Relaxed structures from a DFT study of interstitial O at the (112)[1-10] symmetric tilt grain boundary in C11b WSi2

They can include metastable forms and reference structures, such as a clean host or a free molecule. Learned potentials proposed many of the starting structures, and made any amorphous part.

A periodic cell (OSi112W56), relaxed in r2SCAN with the first 20 atoms held:
169
Lattice="9.0838 0 0 4.5419 9.0292 0 0 0 28.2656" pbc="T T T"
W 1.135 0.499 0
W 5.677 0.499 0
W 5.677 5.014 0
W 10.219 5.014 0
Si 3.406 3.992 1.119
Si 7.948 3.992 1.119
Si 7.948 8.506 1.119
Si 12.49 8.506 1.119
Si 5.677 2.716 1.341
Si 10.219 2.716 1.341
Si 5.677 7.231 1.341
Si 10.219 7.231 1.341
Si 5.677 2.716 26.925
Si 10.219 2.716 26.925
Si 5.677 7.231 26.925
Si 10.219 7.231 26.925
Si 3.406 3.992 27.147
Si 7.948 3.992 27.147
Si 7.948 8.506 27.147
Si 12.49 8.506 27.147
W 3.395 1.677 2.206
W 7.937 1.677 2.206
W 3.396 6.192 2.206
W 7.937 6.192 2.206
Si 1.124 0.539 2.755
Si 5.666 0.538 2.754
Si 5.666 5.053 2.752
Si 10.207 5.053 2.754
Si 3.39 3.942 3.549
Si 7.933 3.942 3.548
Si 7.932 8.457 3.55
Si 12.474 8.457 3.549
W 5.66 2.805 4.086
W 10.202 2.805 4.089
W 5.66 7.32 4.089
W 10.202 7.32 4.089
Si 3.387 1.684 4.748
Si 7.929 1.684 4.747
Si 3.386 6.199 4.747
Si 7.929 6.199 4.748
Si 1.113 0.544 5.411
Si 5.655 0.544 5.411
Si 5.654 5.059 5.404
Si 10.196 5.058 5.409
W 3.38 3.944 6.09
W 7.923 3.943 6.091
W 7.924 8.46 6.094
W 12.464 8.459 6.092
Si 5.649 2.823 6.695
Si 10.192 2.823 6.704
Si 5.649 7.341 6.702
Si 10.192 7.337 6.701
Si 3.377 1.684 7.401
Si 7.92 1.68 7.391
Si 3.375 6.2 7.395
Si 7.916 6.2 7.394
W 1.101 0.566 8.014
W 5.649 0.564 8.013
W 5.645 5.081 7.995
W 10.184 5.077 8.01
Si 3.364 3.968 8.685
Si 7.913 3.964 8.682
Si 7.914 8.483 8.693
Si 12.455 8.481 8.693
Si 5.632 2.825 9.314
Si 10.18 7.335 9.349
Si 10.184 2.822 9.361
Si 5.639 7.338 9.353
W 3.366 1.692 10.016
W 7.904 1.702 10.031
W 3.36 6.22 10.008
W 7.907 6.214 10.013
Si 5.619 5.077 10.54
Si 1.096 0.561 10.568
Si 5.654 0.564 10.576
Si 10.18 5.074 10.564
Si 3.362 3.989 11.341
Si 7.902 3.994 11.283
Si 7.913 8.466 11.346
Si 12.434 8.457 11.35
W 5.531 2.847 11.827
W 10.184 2.829 11.913
W 10.182 7.3 11.89
W 5.64 7.351 11.9
Si 8.105 1.654 12.709
Si 3.371 1.808 12.796
Si 3.377 6.305 12.792
Si 7.91 6.27 12.8
Si 5.519 0.413 12.997
Si 1.204 0.488 13.036
Si 10.195 5.018 13.033
Si 5.629 5.062 12.985
O 6.885 2.603 13.354
W 3.42 4.018 14.146
W 7.939 8.515 14.14
W 12.489 8.546 14.126
W 8.041 4.03 14.302
Si 5.74 0.553 15.248
Si 5.72 5.019 15.242
Si 1.166 0.524 15.281
Si 10.297 5.047 15.281
Si 3.447 1.798 15.5
Si 3.446 6.314 15.488
Si 7.99 6.305 15.496
Si 8.029 1.769 15.628
W 5.714 2.842 16.402
W 10.275 2.837 16.383
W 5.711 7.346 16.356
W 10.266 7.372 16.36
Si 3.449 3.98 16.92
Si 7.992 3.995 16.936
Si 7.988 8.487 16.909
Si 12.53 8.479 16.933
Si 1.182 0.567 17.717
Si 5.709 0.57 17.707
Si 5.716 5.091 17.704
Si 10.255 5.094 17.711
W 3.441 1.705 18.254
W 7.989 1.707 18.261
W 3.441 6.225 18.254
W 7.984 6.231 18.265
Si 5.707 2.83 18.922
Si 10.256 2.832 18.919
Si 5.71 7.342 18.91
Si 10.252 7.347 18.911
Si 3.438 3.97 19.574
Si 7.98 3.972 19.58
Si 7.98 8.486 19.574
Si 12.521 8.484 19.577
W 1.162 0.57 20.259
W 5.708 0.57 20.258
W 5.706 5.084 20.257
W 10.248 5.084 20.257
Si 3.434 1.689 20.869
Si 7.975 1.688 20.88
Si 3.434 6.205 20.868
Si 7.975 6.207 20.869
Si 5.701 2.828 21.563
Si 10.244 2.828 21.563
Si 5.701 7.343 21.562
Si 10.244 7.343 21.563
W 3.429 3.949 22.175
W 7.97 3.949 22.177
W 7.971 8.464 22.175
W 12.512 8.463 22.176
Si 1.156 0.548 22.857
Si 5.697 0.548 22.856
Si 5.697 5.062 22.856
Si 10.239 5.062 22.857
Si 3.424 1.688 23.517
Si 7.966 1.688 23.519
Si 3.424 6.202 23.517
Si 7.966 6.203 23.518
W 5.692 2.808 24.179
W 10.234 2.808 24.179
W 5.693 7.322 24.178
W 10.234 7.322 24.178
Si 3.42 3.944 24.716
Si 7.962 3.944 24.718
Si 7.962 8.459 24.716
Si 12.504 8.459 24.717
Si 1.146 0.54 25.51
Si 5.688 0.54 25.51
Si 5.688 5.056 25.51
Si 10.23 5.056 25.51
W 3.416 1.678 26.061
W 7.958 1.678 26.061
W 3.416 6.193 26.061
W 7.958 6.193 26.061

A periodic cell (OSi112W56), relaxed in r2SCAN with the first 20 atoms held:
169
Lattice="9.0838 0 0 4.5419 9.0292 0 0 0 28.2656" pbc="T T T"
W 1.135 0.499 0
W 5.677 0.499 0
W 5.677 5.014 0
W 10.219 5.014 0
Si 3.406 3.992 1.119
Si 7.948 3.992 1.119
Si 7.948 8.506 1.119
Si 12.49 8.506 1.119
Si 5.677 2.716 1.341
Si 10.219 2.716 1.341
Si 5.677 7.231 1.341
Si 10.219 7.231 1.341
Si 5.677 2.716 26.925
Si 10.219 2.716 26.925
Si 5.677 7.231 26.925
Si 10.219 7.231 26.925
Si 3.406 3.992 27.147
Si 7.948 3.992 27.147
Si 7.948 8.506 27.147
Si 12.49 8.506 27.147
W 3.406 1.675 2.203
W 7.948 1.675 2.203
W 3.406 6.19 2.202
W 7.948 6.189 2.203
Si 1.135 0.535 2.753
Si 5.677 0.535 2.753
Si 5.677 5.05 2.753
Si 10.219 5.05 2.753
Si 3.406 3.937 3.546
Si 7.948 3.937 3.548
Si 7.948 8.451 3.547
Si 12.49 8.452 3.547
W 5.677 2.799 4.083
W 10.219 2.799 4.083
W 5.677 7.314 4.083
W 10.219 7.314 4.083
Si 3.406 1.677 4.744
Si 7.948 1.678 4.745
Si 3.406 6.193 4.744
Si 7.948 6.192 4.746
Si 1.134 0.536 5.405
Si 5.677 0.536 5.405
Si 5.677 5.051 5.406
Si 10.218 5.051 5.406
W 3.405 3.936 6.082
W 7.947 3.935 6.087
W 7.947 8.449 6.085
W 12.489 8.45 6.084
Si 5.676 2.813 6.699
Si 10.218 2.813 6.699
Si 5.676 7.327 6.698
Si 10.218 7.327 6.698
Si 3.405 1.671 7.384
Si 7.947 1.674 7.392
Si 3.405 6.192 7.388
Si 7.947 6.186 7.394
W 1.135 0.552 8
W 5.676 0.552 8
W 5.676 5.065 8.003
W 10.218 5.065 8.003
Si 3.405 3.95 8.672
Si 7.947 3.95 8.693
Si 7.947 8.459 8.681
Si 12.489 8.466 8.684
Si 5.678 2.809 9.342
Si 10.215 2.809 9.342
Si 5.676 7.323 9.346
Si 10.217 7.323 9.346
W 3.405 1.677 9.991
W 7.946 1.686 10.006
W 3.405 6.206 9.985
W 7.947 6.199 10.007
Si 1.133 0.546 10.55
Si 5.675 0.546 10.55
Si 5.682 5.065 10.565
Si 10.211 5.065 10.565
Si 3.405 3.946 11.275
Si 7.946 8.451 11.326
Si 12.488 8.464 11.335
Si 7.946 3.958 11.358
W 5.673 2.811 11.876
W 10.22 2.811 11.876
W 5.68 7.336 11.887
W 10.213 7.336 11.887
Si 3.404 1.698 12.682
Si 3.405 6.279 12.716
Si 7.947 1.784 12.752
Si 7.946 6.285 12.762
Si 1.123 0.501 12.993
Si 5.686 0.501 12.994
Si 5.623 5.016 13.033
Si 10.269 5.015 13.033
W 3.404 3.863 13.836
W 7.946 3.996 14.108
W 7.946 8.518 14.132
W 12.488 8.505 14.101
Si 1.148 0.522 15.243
Si 5.662 0.522 15.243
Si 5.87 5.027 15.266
Si 10.024 5.027 15.265
Si 3.405 1.835 15.458
Si 7.947 1.785 15.452
O 3.404 4.949 15.526
Si 7.947 6.336 15.47
Si 3.405 6.587 15.66
W 5.706 2.823 16.357
W 10.187 2.823 16.357
W 5.695 7.364 16.365
W 10.198 7.364 16.365
Si 7.947 3.977 16.936
Si 7.947 8.51 16.909
Si 3.405 3.985 17.004
Si 12.488 8.562 16.999
Si 1.145 0.586 17.7
Si 5.665 0.587 17.7
Si 5.636 5.096 17.7
Si 10.258 5.096 17.699
W 3.405 1.716 18.248
W 7.947 6.233 18.248
W 7.947 1.724 18.255
W 3.405 6.262 18.337
Si 5.679 2.84 18.912
Si 10.215 2.84 18.912
Si 5.688 7.358 18.922
Si 10.206 7.358 18.921
Si 3.405 3.981 19.603
Si 7.947 3.988 19.58
Si 7.947 8.497 19.574
Si 12.489 8.503 19.602
W 1.138 0.584 20.257
W 5.673 0.584 20.257
W 5.678 5.092 20.258
W 10.216 5.092 20.258
Si 3.405 1.696 20.873
Si 7.947 1.702 20.872
Si 3.405 6.22 20.893
Si 7.947 6.214 20.868
Si 5.677 2.837 21.565
Si 10.218 2.837 21.565
Si 5.678 7.353 21.566
Si 10.217 7.352 21.566
W 3.406 3.955 22.181
W 7.947 3.957 22.177
W 7.947 8.472 22.175
W 12.489 8.474 22.184
Si 1.135 0.556 22.858
Si 5.676 0.556 22.858
Si 5.677 5.069 22.858
Si 10.218 5.069 22.858
Si 3.406 1.692 23.52
Si 7.948 1.695 23.521
Si 3.406 6.207 23.526
Si 7.948 6.208 23.518
W 5.676 2.813 24.179
W 10.219 2.813 24.179
W 5.677 7.327 24.178
W 10.219 7.327 24.178
Si 3.406 3.947 24.721
Si 7.948 3.949 24.718
Si 7.948 8.463 24.718
Si 12.49 8.464 24.721
Si 1.136 0.544 25.512
Si 5.677 0.544 25.512
Si 5.677 5.058 25.512
Si 10.219 5.058 25.512
W 3.406 1.68 26.062
W 7.948 1.68 26.062
W 3.406 6.195 26.063
W 7.948 6.195 26.061

A periodic cell (OSi112W56), relaxed in r2SCAN with the first 20 atoms held:
169
Lattice="9.0838 0 0 4.5419 9.0292 0 0 0 28.2656" pbc="T T T"
W 1.135 0.499 0
W 5.677 0.499 0
W 5.677 5.014 0
W 10.219 5.014 0
Si 3.406 3.992 1.119
Si 7.948 3.992 1.119
Si 7.948 8.506 1.119
Si 12.49 8.506 1.119
Si 5.677 2.716 1.341
Si 10.219 2.716 1.341
Si 5.677 7.231 1.341
Si 10.219 7.231 1.341
Si 5.677 2.716 26.925
Si 10.219 2.716 26.925
Si 5.677 7.231 26.925
Si 10.219 7.231 26.925
Si 3.406 3.992 27.147
Si 7.948 3.992 27.147
Si 7.948 8.506 27.147
Si 12.49 8.506 27.147
W 3.406 1.677 2.212
W 7.948 1.677 2.212
W 3.406 6.192 2.212
W 7.947 6.192 2.212
Si 1.135 0.541 2.76
Si 5.677 0.54 2.76
Si 5.677 5.055 2.76
Si 10.219 5.055 2.76
Si 3.406 3.943 3.555
Si 7.947 3.943 3.555
Si 7.948 8.458 3.556
Si 12.489 8.458 3.555
W 5.677 2.808 4.098
W 10.218 2.808 4.097
W 5.677 7.322 4.098
W 10.218 7.323 4.098
Si 3.405 1.687 4.756
Si 7.947 1.687 4.755
Si 3.405 6.202 4.755
Si 7.948 6.202 4.756
Si 1.134 0.547 5.419
Si 5.676 0.547 5.418
Si 5.677 5.061 5.418
Si 10.218 5.062 5.419
W 3.405 3.949 6.104
W 7.948 3.95 6.104
W 7.947 8.464 6.106
W 12.488 8.464 6.105
Si 5.676 2.829 6.712
Si 10.218 2.829 6.711
Si 5.676 7.34 6.71
Si 10.218 7.343 6.713
Si 3.405 1.69 7.406
Si 7.945 1.689 7.401
Si 3.406 6.204 7.408
Si 7.948 6.205 7.41
W 1.133 0.571 8.027
W 5.674 0.574 8.03
W 5.677 5.085 8.024
W 10.219 5.086 8.032
Si 3.409 3.973 8.704
Si 7.944 3.973 8.706
Si 7.945 8.485 8.706
Si 12.491 8.484 8.702
Si 10.214 2.825 9.334
Si 5.675 2.831 9.362
Si 5.68 7.344 9.364
Si 10.221 7.344 9.366
W 3.382 1.724 10.038
W 7.959 1.719 10.027
W 3.405 6.222 10.031
W 7.956 6.216 10.037
Si 1.138 0.588 10.574
Si 5.671 0.576 10.568
Si 5.678 5.088 10.574
Si 10.22 5.076 10.578
Si 3.411 3.98 11.369
Si 7.942 3.974 11.387
Si 7.952 8.49 11.363
Si 12.497 8.482 11.35
W 5.664 2.836 11.903
W 5.691 7.34 11.9
W 10.227 7.372 11.904
W 10.234 2.842 12.029
Si 7.863 1.748 12.701
Si 3.424 1.801 12.797
Si 3.448 6.329 12.796
Si 7.956 6.306 12.795
Si 1.137 0.47 13.004
Si 5.656 0.527 13.015
Si 5.695 5.04 13.027
Si 10.293 5.14 13.011
O 9.759 2.817 14.133
W 3.48 4.04 14.132
W 8.023 3.977 14.13
W 7.924 8.547 14.132
W 12.539 8.564 14.132
Si 5.697 5.039 15.238
Si 1.138 0.47 15.261
Si 5.657 0.527 15.25
Si 10.294 5.139 15.255
Si 3.425 1.802 15.468
Si 3.448 6.329 15.468
Si 7.957 6.306 15.469
Si 7.864 1.749 15.564
W 10.236 2.841 16.238
W 5.664 2.836 16.361
W 5.692 7.339 16.365
W 10.227 7.371 16.361
Si 3.412 3.98 16.896
Si 7.943 3.973 16.878
Si 7.952 8.49 16.902
Si 12.498 8.482 16.915
Si 1.139 0.588 17.691
Si 5.671 0.576 17.697
Si 5.678 5.088 17.691
Si 10.221 5.075 17.687
W 3.383 1.724 18.228
W 7.959 1.719 18.239
W 3.405 6.222 18.235
W 7.957 6.216 18.228
Si 5.675 2.831 18.904
Si 10.214 2.825 18.931
Si 5.68 7.344 18.902
Si 10.221 7.343 18.9
Si 3.41 3.973 19.561
Si 7.944 3.973 19.559
Si 7.946 8.485 19.559
Si 12.491 8.484 19.563
W 1.134 0.571 20.238
W 5.674 0.574 20.236
W 5.678 5.085 20.241
W 10.219 5.085 20.234
Si 3.405 1.69 20.859
Si 7.945 1.688 20.865
Si 3.406 6.204 20.858
Si 7.949 6.205 20.855
Si 5.676 2.829 21.553
Si 10.219 2.829 21.555
Si 5.677 7.34 21.555
Si 10.218 7.343 21.552
W 3.405 3.949 22.162
W 7.948 3.95 22.161
W 7.948 8.464 22.159
W 12.489 8.464 22.161
Si 1.135 0.547 22.846
Si 5.676 0.547 22.848
Si 5.677 5.061 22.847
Si 10.218 5.062 22.847
Si 3.406 1.687 23.51
Si 7.948 1.687 23.511
Si 3.406 6.202 23.51
Si 7.948 6.202 23.509
W 5.677 2.808 24.168
W 10.219 2.808 24.168
W 5.677 7.322 24.167
W 10.219 7.322 24.168
Si 3.406 3.943 24.711
Si 7.948 3.943 24.711
Si 7.948 8.458 24.71
Si 12.489 8.458 24.711
Si 1.135 0.541 25.505
Si 5.677 0.54 25.505
Si 5.677 5.055 25.505
Si 10.219 5.055 25.505
W 3.406 1.677 26.054
W 7.948 1.677 26.054
W 3.406 6.192 26.054
W 7.948 6.192 26.054

A periodic cell (OSi112W56), relaxed in r2SCAN with the first 20 atoms held:
169
Lattice="9.0838 0 0 4.5419 9.0292 0 0 0 28.2656" pbc="T T T"
W 1.135 0.499 0
W 5.677 0.499 0
W 5.677 5.014 0
W 10.219 5.014 0
Si 3.406 3.992 1.119
Si 7.948 3.992 1.119
Si 7.948 8.506 1.119
Si 12.49 8.506 1.119
Si 5.677 2.716 1.341
Si 10.219 2.716 1.341
Si 5.677 7.231 1.341
Si 10.219 7.231 1.341
Si 5.677 2.716 26.925
Si 10.219 2.716 26.925
Si 5.677 7.231 26.925
Si 10.219 7.231 26.925
Si 3.406 3.992 27.147
Si 7.948 3.992 27.147
Si 7.948 8.506 27.147
Si 12.49 8.506 27.147
W 3.393 1.676 2.208
W 7.934 1.676 2.208
W 3.393 6.191 2.208
W 7.935 6.191 2.208
Si 1.121 0.536 2.753
Si 5.663 0.537 2.755
Si 5.663 5.052 2.755
Si 10.205 5.052 2.752
Si 3.387 3.94 3.548
Si 7.928 3.94 3.549
Si 7.929 8.455 3.549
Si 12.471 8.455 3.551
W 5.657 2.803 4.091
W 10.198 2.803 4.088
W 5.656 7.317 4.091
W 10.199 7.319 4.091
Si 3.383 1.681 4.749
Si 7.924 1.681 4.749
Si 3.383 6.196 4.749
Si 7.924 6.196 4.749
Si 1.108 0.54 5.408
Si 5.649 0.541 5.412
Si 5.65 5.055 5.412
Si 10.191 5.055 5.402
W 3.376 3.942 6.09
W 7.918 3.941 6.092
W 7.917 8.457 6.094
W 12.46 8.457 6.101
Si 5.645 2.82 6.705
Si 10.184 2.816 6.694
Si 5.645 7.332 6.703
Si 10.186 7.335 6.703
Si 3.373 1.677 7.4
Si 7.908 1.68 7.397
Si 3.373 6.197 7.401
Si 7.909 6.198 7.396
W 1.102 0.557 8.011
W 5.635 0.557 8.018
W 5.635 5.077 8.016
W 10.181 5.075 8
Si 3.355 3.956 8.659
Si 7.901 3.961 8.688
Si 7.909 8.474 8.692
Si 12.453 8.477 8.698
Si 10.164 2.8 9.322
Si 5.629 2.825 9.362
Si 5.636 7.337 9.358
Si 10.184 7.335 9.358
W 3.364 1.71 10.032
W 7.876 1.696 9.995
W 3.367 6.192 10.044
W 7.903 6.222 10.009
Si 10.125 5.079 10.51
Si 1.078 0.558 10.565
Si 5.636 0.569 10.578
Si 5.658 5.095 10.578
Si 3.408 3.967 11.226
Si 7.878 3.963 11.348
Si 7.932 8.485 11.364
Si 12.46 8.474 11.36
W 10.092 2.735 11.826
W 5.63 2.833 11.927
W 10.192 7.321 11.907
W 5.669 7.363 11.908
O 2.393 4.028 12.709
Si 3.462 1.695 12.84
Si 7.939 1.789 12.797
Si 7.881 6.326 12.795
Si 3.489 6.4 12.888
Si 1.149 0.547 13.013
Si 5.699 0.486 13.025
Si 5.642 5.037 13.021
Si 10.045 5.089 12.972
W 7.969 4.01 14.122
W 7.994 8.509 14.161
W 12.53 8.564 14.163
W 3.645 4.03 14.378
Si 10.37 5.057 15.221
Si 1.183 0.532 15.263
Si 5.721 0.533 15.275
Si 5.805 5.052 15.286
Si 3.458 1.781 15.528
Si 7.997 1.815 15.5
Si 3.482 6.333 15.529
Si 8.032 6.299 15.506
W 5.735 2.837 16.376
W 10.268 2.849 16.361
W 5.744 7.369 16.378
W 10.282 7.361 16.362
Si 3.463 3.99 16.947
Si 8.011 3.981 16.909
Si 8.005 8.493 16.919
Si 12.549 8.499 16.927
Si 1.185 0.583 17.704
Si 5.729 0.579 17.711
Si 5.731 5.098 17.719
Si 10.269 5.095 17.692
W 8.002 6.229 18.247
W 3.454 1.714 18.254
W 7.995 1.718 18.258
W 3.457 6.234 18.279
Si 5.723 2.834 18.921
Si 10.264 2.837 18.908
Si 10.266 7.349 18.91
Si 5.725 7.354 18.916
Si 3.448 3.976 19.581
Si 7.992 3.977 19.57
Si 7.991 8.488 19.574
Si 12.532 8.492 19.576
W 1.176 0.576 20.256
W 5.712 0.576 20.257
W 5.719 5.089 20.26
W 10.258 5.089 20.254
Si 3.442 1.694 20.871
Si 7.985 1.696 20.869
Si 3.443 6.213 20.872
Si 7.986 6.209 20.868
Si 5.71 2.832 21.563
Si 10.252 2.834 21.559
Si 5.711 7.348 21.563
Si 10.252 7.346 21.561
W 3.437 3.953 22.177
W 7.979 3.953 22.175
W 7.979 8.468 22.174
W 12.52 8.468 22.176
Si 1.163 0.552 22.855
Si 5.705 0.552 22.855
Si 5.705 5.066 22.857
Si 10.247 5.066 22.854
Si 3.43 1.691 23.517
Si 7.972 1.691 23.517
Si 3.43 6.205 23.518
Si 7.972 6.205 23.516
W 5.698 2.81 24.179
W 10.24 2.81 24.178
W 5.698 7.325 24.178
W 10.24 7.325 24.177
Si 3.425 3.946 24.717
Si 7.967 3.947 24.716
Si 7.967 8.461 24.716
Si 12.509 8.461 24.716
Si 1.149 0.542 25.509
Si 5.691 0.542 25.509
Si 5.691 5.057 25.509
Si 10.233 5.057 25.508
W 3.419 1.679 26.061
W 7.961 1.679 26.061
W 3.419 6.194 26.061
W 7.961 6.194 26.061

A periodic cell (OSi112W56), relaxed in r2SCAN with the first 20 atoms held:
169
Lattice="9.0838 0 0 4.5419 9.0292 0 0 0 28.2656" pbc="T T T"
W 1.135 0.499 0
W 5.677 0.499 0
W 5.677 5.014 0
W 10.219 5.014 0
Si 3.406 3.992 1.119
Si 7.948 3.992 1.119
Si 7.948 8.506 1.119
Si 12.49 8.506 1.119
Si 5.677 2.716 1.341
Si 10.219 2.716 1.341
Si 5.677 7.231 1.341
Si 10.219 7.231 1.341
Si 5.677 2.716 26.925
Si 10.219 2.716 26.925
Si 5.677 7.231 26.925
Si 10.219 7.231 26.925
Si 3.406 3.992 27.147
Si 7.948 3.992 27.147
Si 7.948 8.506 27.147
Si 12.49 8.506 27.147
W 3.405 1.678 2.205
W 7.947 1.678 2.205
W 3.405 6.192 2.206
W 7.947 6.193 2.206
Si 1.134 0.54 2.755
Si 5.676 0.539 2.754
Si 5.676 5.054 2.754
Si 10.218 5.054 2.755
Si 3.404 3.943 3.549
Si 7.946 3.943 3.549
Si 7.946 8.458 3.549
Si 12.488 8.458 3.548
W 5.675 2.806 4.086
W 10.217 2.806 4.088
W 5.675 7.322 4.087
W 10.217 7.321 4.088
Si 3.403 1.686 4.748
Si 7.946 1.687 4.747
Si 3.404 6.2 4.747
Si 7.946 6.201 4.748
Si 1.133 0.547 5.41
Si 5.674 0.546 5.408
Si 5.674 5.06 5.405
Si 10.216 5.06 5.409
W 3.402 3.947 6.091
W 7.944 3.947 6.089
W 7.945 8.462 6.091
W 12.486 8.461 6.089
Si 5.673 2.825 6.699
Si 10.215 2.826 6.703
Si 5.673 7.341 6.701
Si 10.215 7.339 6.701
Si 3.402 1.689 7.398
Si 7.945 1.687 7.396
Si 3.399 6.203 7.392
Si 7.944 6.203 7.398
W 1.133 0.567 8.009
W 5.672 0.567 8.007
W 5.673 5.082 8.002
W 10.213 5.08 8.009
Si 3.398 3.968 8.696
Si 7.943 3.969 8.683
Si 7.944 8.485 8.693
Si 12.484 8.481 8.688
Si 5.671 2.822 9.338
Si 5.676 7.345 9.345
Si 10.204 7.343 9.346
Si 10.218 2.826 9.352
W 3.398 1.709 10.015
W 7.948 1.705 10.004
W 3.396 6.225 9.996
W 7.944 6.219 10.015
Si 5.625 5.083 10.532
Si 1.128 0.574 10.563
Si 5.674 0.569 10.555
Si 10.224 5.081 10.556
Si 7.97 3.944 11.305
Si 7.926 8.5 11.339
Si 12.494 8.495 11.349
Si 3.421 3.984 11.389
W 5.689 2.801 11.865
W 10.216 2.834 11.91
W 5.678 7.345 11.877
W 10.203 7.367 11.889
Si 3.313 6.339 12.716
Si 3.39 1.806 12.777
Si 7.952 1.781 12.782
Si 8.007 6.364 12.784
Si 6.034 5.01 12.88
Si 1.122 0.507 13.009
Si 5.667 0.528 13.009
Si 10.181 5.041 12.998
W 3.156 3.995 14.133
W 8.019 4.012 14.133
O 4.93 5.051 14.133
W 7.936 8.54 14.132
W 12.462 8.519 14.132
Si 1.122 0.508 15.257
Si 5.668 0.529 15.257
Si 10.181 5.041 15.267
Si 6.034 5.01 15.386
Si 3.39 1.806 15.488
Si 7.951 1.781 15.483
Si 3.313 6.339 15.549
Si 8.007 6.364 15.481
W 5.688 2.801 16.401
W 10.215 2.834 16.356
W 5.677 7.345 16.388
W 10.202 7.367 16.377
Si 3.421 3.984 16.877
Si 7.925 8.5 16.927
Si 12.493 8.495 16.916
Si 7.97 3.944 16.961
Si 1.128 0.574 17.703
Si 5.673 0.569 17.71
Si 5.625 5.083 17.733
Si 10.223 5.081 17.709
W 3.398 1.709 18.251
W 7.948 1.705 18.262
W 3.395 6.225 18.269
W 7.944 6.219 18.251
Si 5.671 2.822 18.928
Si 10.217 2.826 18.913
Si 5.676 7.345 18.921
Si 10.203 7.343 18.92
Si 3.397 3.968 19.57
Si 7.942 3.969 19.583
Si 7.944 8.485 19.573
Si 12.484 8.481 19.577
W 1.133 0.567 20.257
W 5.672 0.567 20.259
W 5.673 5.082 20.264
W 10.212 5.08 20.256
Si 3.401 1.689 20.868
Si 7.945 1.687 20.87
Si 3.399 6.203 20.874
Si 7.944 6.203 20.868
Si 5.672 2.825 21.566
Si 10.215 2.826 21.562
Si 5.672 7.341 21.565
Si 10.214 7.339 21.565
W 3.402 3.947 22.174
W 7.944 3.947 22.177
W 7.945 8.462 22.174
W 12.486 8.462 22.176
Si 1.132 0.547 22.856
Si 5.673 0.546 22.857
Si 5.673 5.06 22.86
Si 10.215 5.06 22.857
Si 3.403 1.686 23.518
Si 7.945 1.687 23.519
Si 3.403 6.201 23.518
Si 7.945 6.201 23.517
W 5.675 2.807 24.179
W 10.217 2.807 24.178
W 5.675 7.322 24.178
W 10.217 7.321 24.178
Si 3.404 3.943 24.716
Si 7.946 3.943 24.717
Si 7.946 8.458 24.717
Si 12.488 8.458 24.718
Si 1.134 0.54 25.511
Si 5.676 0.54 25.511
Si 5.676 5.054 25.512
Si 10.218 5.054 25.511
W 3.405 1.678 26.061
W 7.947 1.678 26.061
W 3.405 6.193 26.06
W 7.947 6.193 26.06
